Relaxed surfaces of TaTe5 (Cmcm)

Miller indices refer to the conventional cell with roughly a = 3.8 Å, b = 14.5 Å, c = 13.8 Å. A slab's termination, or an adsorbate's site, needn't be the most stable one. Unless it was free, the lattice is the bulk crystal's, which may come from another functional.

A (153) slab (12 Ta and 60 Te atoms), relaxed in r2SCAN+rVV10:
72
Lattice="11.8756 0 0 -2.7751 15.5408 0 0 0 27.1441" pbc="T T F"
Te 10.48 7.542 7.422
Te 3.169 5.991 7.694
Te 3.401 8.698 7.804
Te 9.676 4.733 7.858
Te 2.741 12.479 8.072
Te 0.408 10.28 8.249
Te -0.812 13.594 8.227
Ta 1.08 7.51 8.59
Te 4.267 14.732 8.898
Te 8.56 2.212 9.283
Te 0.235 4.891 9.312
Te 1.962 0.519 9.374
Ta 1.569 14.542 9.415
Te 7.178 6.706 9.478
Te 6.242 3.775 9.774
Ta 9.945 6.5 10.138
Te 8.962 9.223 10.073
Te 7.958 12.671 10.134
Te -0.503 10.978 10.858
Te 5.321 1.002 11.093
Ta -1.391 13.715 11.054
Te 0.561 7.605 11.183
Te 7.952 15.085 11.368
Te 9.39 4.101 11.588
Te 4.107 5.6 11.611
Te 1.394 13.242 11.693
Te 3.107 2.591 11.94
Ta 6.925 5.443 12.039
Te 5.92 8.164 12.192
Te 4.978 11.56 12.247
Te 8.355 9.975 12.795
Te 9.362 6.613 12.928
Ta 7.554 12.728 12.955
Te -0.559 15.424 13.21
Te 4.969 13.95 13.52
Te 6.389 3.057 13.624
Te 1.077 4.603 13.584
Te -1.594 12.404 13.561
Te 0.042 1.584 13.934
Ta 3.805 4.279 14.189
Te 1.996 10.394 14.216
Te 3.004 7.032 14.35
Te 6.38 5.448 14.897
Te 5.439 8.844 14.952
Ta 4.433 11.565 15.105
Te 8.252 14.416 15.204
Te 9.965 3.765 15.451
Te 7.252 11.407 15.533
Te 1.969 12.906 15.557
Te 3.407 1.923 15.776
Te -1.078 9.402 15.961
Te 8.813 0.465 16.051
Ta 0.874 3.292 16.09
Te -0.014 6.029 16.286
Te 3.401 4.336 17.01
Ta 1.414 10.507 17.006
Te 2.397 7.784 17.071
Te 5.117 13.232 17.37
Ta 9.79 2.465 17.729
Te 4.181 10.301 17.667
Te 0.296 0.948 17.77
Te -0.752 12.117 17.832
Te 2.799 14.796 17.861
Te 7.092 2.275 18.246
Ta -1.597 9.498 18.554
Te 0.296 3.413 18.917
Te -0.925 6.727 18.895
Te 8.618 4.528 19.072
Te 7.958 8.309 19.341
Te 1.683 12.275 19.286
Te 8.189 11.016 19.45
Te 0.879 9.465 19.722

A (001) slab (4 Ta and 20 Te atoms), relaxed in r2SCAN+rVV10 with the first 10 atoms held:
24
Lattice="7.5921 0 0 1.898 7.1392 0 0 0 28.8516" pbc="T T F"
Te 3.796 4.261 12.559
Te 7.592 4.261 12.559
Te 1.898 2.879 14.426
Te 5.694 2.879 14.426
Te 3.796 5.948 15.586
Te 7.592 5.948 15.586
Te 3.796 2.175 16.98
Te 7.592 2.175 16.98
Ta 1.898 4.303 16.98
Ta 5.694 4.303 16.98
Te 7.374 3.909 7.361
Te 5.684 1.837 8.098
Te 1.887 1.296 8.613
Te 1.945 4.838 9.91
Ta 7.5 2.793 10.031
Ta 3.856 2.782 10.112
Te 5.602 4.953 10.07
Te 1.844 1.136 11.369
Te 5.636 1.095 11.364
Te 3.799 5.898 18.421
Te 7.602 5.899 18.359
Te 5.829 3.009 19.577
Te 1.725 3.081 19.641
Te 3.814 4.315 21.088

A (115) slab (10 Ta and 50 Te atoms), relaxed in r2SCAN+rVV10:
60
Lattice="7.3872 0 0 -2.5105 23.0459 0 0 0 25.5708" pbc="T T F"
Te 1.293 0.409 6.426
Te 1.27 20.136 6.81
Te -0.378 10.65 7.465
Te 4.987 19.679 7.87
Te 5.354 6.868 7.962
Te 5.432 14.944 8.068
Ta -0.474 21.741 8.113
Te -0.279 17.157 8.161
Te 2.792 5.937 8.324
Te 3.298 2.815 8.531
Ta 5.433 9.461 9.035
Te 2.73 9.002 9.58
Te 3.692 0.215 9.673
Te 1.167 19.898 9.677
Te 4.815 21.507 10.001
Te 3.907 16.922 10.129
Te 4.264 11.694 10.241
Ta -1.406 18.875 10.339
Te 5.001 3.971 10.595
Te -1.233 13.971 10.603
Ta 4.258 6.702 10.686
Te 1.573 2.798 11.071
Te -0.774 8.474 11.103
Te 1.739 5.828 11.685
Te 0.169 16.838 11.652
Te 4 18.569 12.405
Te 3.13 8.577 12.539
Te 2.858 14.134 12.535
Ta 4.992 15.912 12.561
Te -0.07 20.219 12.564
Ta 3.371 3.9 13.01
Te 5.505 5.678 13.036
Te 5.232 11.235 13.031
Te -1.465 22.639 13.007
Te 4.363 1.243 13.165
Te 0.806 2.974 13.919
Te -0.764 13.984 13.886
Te 1.75 11.338 14.468
Te -0.598 17.014 14.5
Ta 4.105 13.11 14.885
Te 2.208 5.841 14.968
Te 3.361 15.841 14.976
Ta 2.381 0.937 15.232
Te 4.099 8.118 15.33
Te 4.455 2.89 15.441
Te 1.037 21.351 15.569
Te 4.671 19.597 15.898
Te 4.685 22.96 15.893
Te 5.633 10.81 15.991
Ta 2.93 10.351 16.535
Te 5.065 16.997 17.04
Te 5.57 13.875 17.247
Te 1.254 2.655 17.41
Te 2.931 4.868 17.503
Ta -1.061 21.117 17.458
Te 3.009 12.944 17.609
Te 3.375 0.133 17.7
Te 1.354 9.162 18.106
Te 4.582 22.722 18.76
Te -0.318 19.403 19.145

A (115) slab (16 Ta and 80 Te atoms), relaxed in r2SCAN+rVV10:
96
Lattice="7.3872 0 0 -2.5105 23.0459 0 0 0 32.2335" pbc="T T F"
Te 1.344 0.361 6.204
Te 1.3 20.066 6.578
Te -0.315 10.715 7.405
Te 4.986 19.697 7.748
Ta -0.392 21.692 7.869
Te 5.38 6.933 7.987
Te -1.591 14.797 8.138
Te 2.777 6.091 8.308
Te 3.255 2.829 8.525
Te 0.097 16.965 8.598
Ta 5.443 9.572 8.96
Te 2.745 9.153 9.323
Te 3.822 0.179 9.408
Te 1.23 19.873 9.463
Te 4.943 21.505 9.842
Te 4.109 16.696 9.907
Te 4.154 11.657 10.176
Ta -1.397 18.844 10.253
Te 5.035 4.118 10.584
Ta 4.236 6.846 10.667
Te 1.566 2.952 10.839
Te -1.099 13.866 10.903
Te -0.817 8.559 11.076
Te 1.732 6.041 11.674
Te 0.142 16.973 11.737
Te 3.879 18.541 12.11
Te -0.072 20.342 12.33
Te 2.818 13.998 12.401
Te 2.985 8.705 12.515
Ta 4.973 15.9 12.503
Te 4.291 1.228 12.89
Ta 3.323 3.925 12.888
Te -1.525 22.734 12.891
Te 5.497 5.711 12.992
Te 5.069 11.06 13.282
Te 0.827 2.945 13.876
Te -0.904 13.974 13.916
Te 2.913 15.758 14.51
Te -0.988 17.23 14.619
Te 2.19 5.813 14.832
Te 1.775 11.197 14.751
Ta 3.898 13.102 14.927
Ta 2.447 0.906 15.092
Te 4.028 8.218 15.127
Te 4.61 2.749 15.196
Te 5.015 19.615 15.197
Te 1.036 21.269 15.258
Te 4.816 22.951 16.031
Te 5.498 11.147 16.202
Te 0.826 8.303 17.037
Te 1.89 12.829 16.976
Te 5.298 14.483 17.036
Te 1.409 2.834 17.106
Ta 2.99 10.146 17.141
Ta -0.972 20.996 17.307
Te 3.247 5.239 17.402
Te 1.151 22.901 17.483
Te 3.914 16.868 17.615
Te 0.013 18.34 17.724
Te 3.83 20.124 18.318
Te 4.61 8.107 18.357
Te -2.143 23.038 18.952
Te -0.061 5.341 19.242
Ta 2.114 7.127 19.346
Te 1.146 9.824 19.344
Te 4.451 11.363 19.342
Te 2.452 2.347 19.718
Ta 5.34 18.198 19.73
Te 0.108 20.1 19.832
Te 2.998 13.756 19.903
Te -0.953 15.557 20.123
Te 2.784 17.125 20.497
Te 3.705 5.011 20.56
Te 6.254 2.493 21.157
Te 4.025 20.232 21.33
Te 3.87 8.101 21.394
Ta 1.2 4.206 21.566
Te 0.402 6.934 21.649
Ta 4.323 15.254 21.981
Te -1.228 22.441 22.057
Te -1.183 17.402 22.327
Te 5.371 12.593 22.392
Te 1.615 10.873 22.826
Te 1.696 14.225 22.77
Te 2.691 1.899 22.91
Ta -0.007 1.48 23.274
Te 2.829 17.133 23.636
Te 2.181 8.223 23.709
Te 2.659 4.961 23.925
Te 4.517 19.301 24.096
Te 0.056 4.12 24.246
Ta 3.318 12.406 24.364
Te 5.327 14.401 24.486
Te 5.752 0.337 24.828
Te 1.626 14.032 25.656
Te 4.093 10.691 26.03

A (133) slab (10 Ta and 50 Te atoms), relaxed in r2SCAN+rVV10:
60
Lattice="9.1318 0 0 -2.0309 16.5503 0 0 0 26.6372" pbc="T T F"
Te 2.046 5.238 6.977
Te 6.334 5.049 7.544
Te -0.656 14.394 7.504
Te 5.987 2.129 7.656
Te 1.016 10.408 7.767
Ta -0.138 5.177 8.248
Te -0.939 7.825 8.198
Te 8.67 2.36 8.363
Te 6.471 10.939 8.821
Te 3.437 15.745 8.843
Te 2.603 12.386 8.88
Ta -0.263 12.474 9.118
Te 3.257 0.347 10.132
Te 3.809 3.427 10.099
Ta 6.65 3.508 10.084
Te 6.317 13.147 10.403
Te 5.374 6.074 10.621
Te 0.001 4.861 10.836
Te 7.805 8.211 11.022
Te 6.688 0.872 11.138
Te 4.088 9.284 11.323
Te 0.925 13.823 11.276
Te 0.241 10.75 11.531
Ta 6.546 10.665 11.726
Ta 4.311 1.824 12.422
Te 1.439 1.698 12.573
Te -1.175 15.085 12.75
Te 6.744 3.138 12.92
Te 4.051 11.479 12.951
Te 3.112 4.349 13.198
Te 5.347 6.401 13.44
Te 1.716 7.612 13.717
Te 2.378 15.821 13.686
Te 7.603 12.215 13.887
Te 7.021 9.052 14.064
Ta 4.149 8.926 14.216
Ta 1.914 0.085 14.911
Te 8.218 0 15.106
Te 4.371 1.465 15.314
Te 5.503 13.477 15.361
Te 1.771 9.878 15.5
Te 0.655 2.539 15.616
Te -0.674 5.889 15.802
Te 3.086 4.676 16.016
Te 0.112 14.153 16.234
Te 4.65 7.323 16.539
Te 5.203 10.403 16.505
Ta 1.81 7.242 16.553
Ta 6.691 14.826 17.52
Te 2.992 11.555 17.794
Te 3.826 14.915 17.758
Te -0.042 16.361 17.816
Te -0.21 8.39 18.274
Te 0.267 2.925 18.439
Ta -0.534 5.573 18.39
Te 7.443 0.342 18.87
Te 2.472 8.621 18.981
Te 2.125 5.701 19.094
Te 7.085 12.906 19.133
Te 6.414 5.512 19.66

A (113) slab (8 Ta and 40 Te atoms), relaxed in r2SCAN+rVV10 with the first 16 atoms held:
48
Lattice="7.3872 0 0 2.926 17.7701 0 0 0 26.4213" pbc="T T F"
Ta 2.741 13.241 11.904
Te 4.773 6.091 11.955
Te 8.05 11.272 12.149
Ta 2.696 4.122 12.2
Te 3.798 1.63 13.108
Te 0.344 0.071 13.211
Te 7.539 3.325 13.211
Te 1.319 6.355 13.495
Te 3.142 8.736 13.489
Te 4.31 11.766 13.773
Te 4.118 15.02 13.773
Te 8.05 13.461 13.876
Te 3.798 3.819 14.835
Ta 9.152 10.969 14.784
Te 7.075 9 15.029
Ta 1.721 1.85 15.08
Te 2.101 5.229 7.554
Te 5.158 13.897 7.62
Te 9.846 17.364 7.583
Te 3.735 11.481 7.765
Te 2.736 2.42 7.897
Te 5.584 7.662 8.256
Te 6.316 16.904 8.324
Ta 3.664 15.726 9.095
Te 9.228 13.549 9.198
Ta 3.677 6.503 9.438
Te 4.569 3.905 10.074
Te 2.271 8.709 10.13
Te 1.194 2.506 10.31
Te 4.14 11.02 10.536
Te 1.003 5.934 10.624
Te 5.065 17.482 10.772
Te 8.957 15.689 11.016
Te 5.307 14.295 11.203
Te 6.467 1.004 15.981
Te 5.854 17.178 15.999
Te 9.554 15.421 16.337
Te 2.381 6.297 16.828
Te 0.668 4.018 16.933
Te 3.456 9.587 16.898
Te 2.781 12.677 16.994
Te 7.608 11.402 17.073
Ta 8.371 8.663 17.326
Te 2.45 1.818 17.743
Ta 3.729 17.236 17.786
Te 6.247 1.059 18.789
Te 6.97 7.996 19.31
Te 4.395 15.783 19.715

A (134) slab (10 Ta and 50 Te atoms), relaxed in r2SCAN+rVV10:
60
Lattice="9.1318 0 0 0.3361 18.3184 0 0 0 25.5236" pbc="T T F"
Te 3.621 18.181 6.864
Te 1.744 3.868 7.075
Te 2.232 11.418 7.51
Te 6.135 7.964 7.818
Te 8.924 0.195 7.991
Te 4.977 1.568 8.147
Te 6.496 11.064 8.154
Te 5.896 5.156 8.361
Te 8.874 8.237 8.427
Ta 2.114 1.768 8.459
Ta 9.182 11.012 8.717
Te 8.488 13.732 9.079
Te 8.661 2.24 9.75
Te 1.482 15.552 9.772
Te 3.365 6.005 10.153
Te 6.86 16.63 10.235
Ta 6.91 9.119 10.366
Te 4.071 9.216 10.502
Te 3.284 3.086 10.67
Te 3.003 18.182 10.722
Ta 9.327 17.926 10.813
Te 6.917 6.35 10.991
Te 0.31 10.343 11.224
Te 5.811 11.657 11.331
Te 7.993 13.578 11.986
Te 6.474 0.345 12.054
Te 1.729 6.991 12.425
Te 4.411 14.835 12.428
Te 1.083 3.884 12.453
Ta 4.599 7.18 12.47
Te 0.948 0.972 13.07
Te 7.088 8.339 13.096
Ta 6.899 15.995 13.054
Te 0.638 16.184 13.098
Te 4.689 4.511 13.47
Te 3.505 9.597 13.537
Te 5.688 11.517 14.192
Te 2.057 12.832 14.3
Te 4.582 16.825 14.533
Ta 2.172 5.248 14.711
Te 8.496 4.992 14.801
Te 7.879 1.77 14.853
Te 7.427 13.959 15.022
Ta 4.589 14.056 15.158
Te 4.638 6.545 15.289
Te 8.134 17.17 15.37
Te 2.501 2.617 15.773
Te 0.885 7.623 15.752
Te 3.011 9.442 16.445
Ta 2.317 12.162 16.806
Ta 9.049 3.088 17.065
Te 2.625 14.938 17.097
Te 5.603 18.019 17.163
Te 6.186 3.288 17.377
Te 5.003 12.11 17.37
Te 2.239 4.661 17.533
Te 5.364 15.21 17.705
Te 9.266 11.757 18.014
Te 0.287 0.989 18.448
Te 7.878 4.994 18.66

A (132) slab (8 Ta and 40 Te atoms), relaxed in r2SCAN+rVV10 with the first 15 atoms held:
48
Lattice="9.1318 0 0 4.734 15.1616 0 0 0 25.7853" pbc="T T F"
Te 3.098 2.509 10.912
Te 13.277 14.135 11.489
Te 6.681 3.408 11.762
Te 7.729 15.035 12.339
Ta 4.212 4.512 12.729
Te 10.496 4.45 12.874
Te 6.681 5.974 12.853
Te 3.098 7.21 12.912
Te 5.362 9.171 13.07
Te 10.91 10.408 13.128
Te 7.095 11.931 13.108
Ta 4.248 11.87 13.253
Te 0.731 1.347 13.642
Te 10.91 12.974 14.22
Te 4.314 2.246 14.493
Te 10.037 12.018 6.829
Te 11.063 15.013 6.764
Te 8.199 9.92 7.438
Te 6.596 12.624 7.672
Te 5.255 3.911 8.026
Te 8.316 5.014 8.123
Ta 8.91 14.141 8.111
Te 1.652 0.088 8.673
Te 5.297 1.362 9.329
Te 5.584 8.184 9.592
Ta 6.532 5.619 10.02
Te 9.08 6.776 10.1
Te 3.639 5.806 10.243
Te 7.669 10.232 10.197
Te 4.093 11.622 10.397
Ta 6.607 12.991 10.521
Te 9.507 13.146 10.496
Te 5.227 13.886 15.134
Ta 1.855 3.367 15.414
Te 8.04 3.367 15.444
Te 4.327 4.776 15.578
Te 4.675 10.527 15.813
Ta 10.817 10.621 15.943
Te 9.807 6.023 16.113
Te 2.782 7.96 16.097
Te 8.598 9.236 16.67
Te 8.516 11.964 16.757
Te 12.335 14.881 16.88
Te 2.158 1.171 17.347
Ta 8.703 2.054 17.633
Te 12.243 11.455 18.032
Te 1.558 4.037 18.09
Te 7.099 2.454 19.53

A (112) slab (8 Ta and 40 Te atoms), relaxed in r2SCAN+rVV10:
48
Lattice="7.3872 0 0 1.9507 15.7633 0 0 0 28.3282" pbc="T T F"
Te 3.204 2.81 6.519
Te 3.224 11.125 8.04
Te 3.248 8.386 8.135
Te 6.822 9.327 8.486
Ta 2.596 2.837 8.953
Te 0.747 0.719 9.088
Te 3.511 5.35 9.428
Te 6.756 11.688 9.785
Ta 4.628 9.851 10.133
Te 4.704 14.465 10.243
Te 7.614 3.272 10.341
Te 4.267 1.434 10.427
Te 3.174 12.146 11.091
Te 5.513 7.39 11.346
Te 2.067 9.019 11.373
Ta 1.618 1.048 11.71
Te 2.164 6.015 11.876
Te 8.884 14.979 12.294
Te 5.736 9.723 12.799
Te 2.987 3.246 13.028
Ta 3.641 7.905 13.477
Te 6.976 1.598 13.672
Te 5.269 15.679 13.654
Te 4.075 12.694 13.881
Te 2.337 10.294 14.447
Te 4.872 5.627 14.656
Te 1.143 7.309 14.674
Ta 2.77 15.084 14.851
Te 1.474 3.98 15.3
Te 8.063 13.265 15.53
Te 4.915 8.01 16.034
Te 2.297 1.211 16.452
Ta 2.843 6.178 16.618
Te 4.345 13.969 16.956
Te 8.286 15.598 16.983
Te 3.238 10.842 17.237
Te 7.581 5.791 17.901
Te 4.234 3.954 17.987
Te 1.707 8.524 18.085
Ta 1.784 13.137 18.195
Te 7.043 11.3 18.543
Te 0.95 1.876 18.901
Te 3.714 6.506 19.241
Ta 1.866 4.389 19.375
Te 6.977 13.662 19.842
Te 3.164 14.602 20.193
Te 3.188 11.863 20.288
Te 1.257 4.415 21.809

A (152) slab (10 Ta and 50 Te atoms), relaxed in r2SCAN+rVV10 with the first 24 atoms held:
60
Lattice="11.8756 0 0 6.0671 14.6791 0 0 0 26.9717" pbc="T T F"
Te 16.883 13.18 11.788
Te 4.083 7.276 11.885
Te 5.336 2.556 12.094
Te 9.385 5.723 12.148
Te 6.022 9.884 12.129
Ta 6.879 7.102 12.416
Ta 7.513 14.451 12.386
Te 10.816 1.151 12.655
Te 2.989 4.318 12.709
Te 8.37 11.669 12.674
Te 10.31 14.277 12.918
Te 9.385 8.373 13.015
Te 13.85 12.471 13.957
Te 12.925 6.566 14.054
Te 2.303 1.846 14.263
Te 6.351 5.013 14.317
Te 14.864 9.174 14.297
Ta 3.845 6.392 14.585
Ta 16.355 13.742 14.555
Te 7.783 0.442 14.824
Te 5.336 10.96 14.843
Te 11.831 3.609 14.878
Te 7.276 13.568 15.087
Te 6.351 7.664 15.184
Te 9.224 0.658 7.154
Te 10.306 8.884 7.631
Te 11.237 14.39 7.715
Te 9.326 6.295 8.057
Te 4.815 2.51 8.163
Ta 7.292 1.337 8.61
Te 8.417 3.635 9.558
Te 7.977 13.946 9.597
Te 7.142 8.006 9.758
Te 9.13 10.625 9.903
Te 11.464 12.319 10.036
Te 12.473 6.572 10.079
Ta 4.388 0.479 10.281
Ta 10.056 7.911 10.295
Te 1.873 1.858 10.452
Te 6.093 5.063 10.532
Te 7.263 0.038 10.884
Te 12.49 9.136 10.995
Te 10.744 11.708 15.977
Te 9.904 6.126 16.088
Te 11.074 1.102 16.44
Te 3.419 4.307 16.52
Ta 12.779 5.685 16.69
Ta 13.179 12.933 16.677
Te 11.771 8.525 16.936
Te 10.761 14.271 16.893
Te 14.104 10.219 17.069
Te 16.093 12.838 17.214
Te 8.75 2.53 17.414
Te 3.382 6.898 17.375
Ta 9.876 4.827 18.362
Te 12.352 3.654 18.808
Te 13.908 14.548 18.914
Te 11.997 6.454 19.256
Te 12.928 11.96 19.341
Te 7.944 5.506 19.818

A (114) slab (10 Ta and 50 Te atoms), relaxed in r2SCAN+rVV10:
60
Lattice="7.3872 0 0 3.9014 20.2481 0 0 0 27.2054" pbc="T T F"
Te 6.937 13.915 6.34
Te 3.517 0.878 6.972
Te 5.145 2.798 8.009
Te 4.664 9.036 8.223
Te 1.32 4.266 8.412
Te 7.347 10.374 8.504
Ta 6.325 12.978 8.586
Te 5.214 6.247 8.796
Te 3.908 11.928 8.818
Te 0.599 0.183 9.079
Ta 2.599 2.188 9.207
Te 7.171 17.932 9.679
Te 5.567 15.315 9.76
Te 4.272 0.149 10.65
Ta 5.643 10.345 10.695
Te 7.826 12.293 10.77
Te 3.313 6.429 10.979
Te 6.686 7.738 11.057
Te 0.579 1.829 11.249
Te 4.113 3.403 11.268
Te 3.087 9.405 11.416
Te 3.665 17.514 11.468
Ta 5.67 19.533 11.565
Te 4.199 12.296 12.267
Te 6.127 14.919 12.505
Ta 4.705 7.75 13.111
Te 6.782 9.655 13.211
Te 7.191 17.724 13.228
Te 2.326 3.756 13.464
Te 10.925 19.339 13.535
Te 3.111 0.539 13.741
Te 5.8 5.204 13.67
Te 2.147 6.82 13.977
Te 9.943 14.888 13.994
Ta 4.633 16.794 14.094
Te 3.211 9.625 14.7
Te 5.139 12.247 14.938
Ta 3.668 5.011 15.641
Te 5.673 7.03 15.737
Te 6.251 15.138 15.789
Te 1.323 0.893 15.938
Te 4.857 2.466 15.956
Te 10.039 16.805 16.148
Te 6.025 18.114 16.226
Te 8.899 12.251 16.435
Ta 3.695 14.199 16.51
Te 1.165 4.147 16.556
Te 3.771 9.229 17.446
Te 2.167 6.611 17.526
Ta 2.837 2.107 17.998
Te 4.838 4.113 18.126
Te 5.43 12.615 18.388
Te 4.124 18.296 18.41
Ta 3.013 11.565 18.619
Te 9.378 14.169 18.701
Te 4.117 0.029 18.793
Te 4.674 15.508 18.983
Te 0.292 1.498 19.197
Te 1.919 3.418 20.234
Te 2.401 10.629 20.865
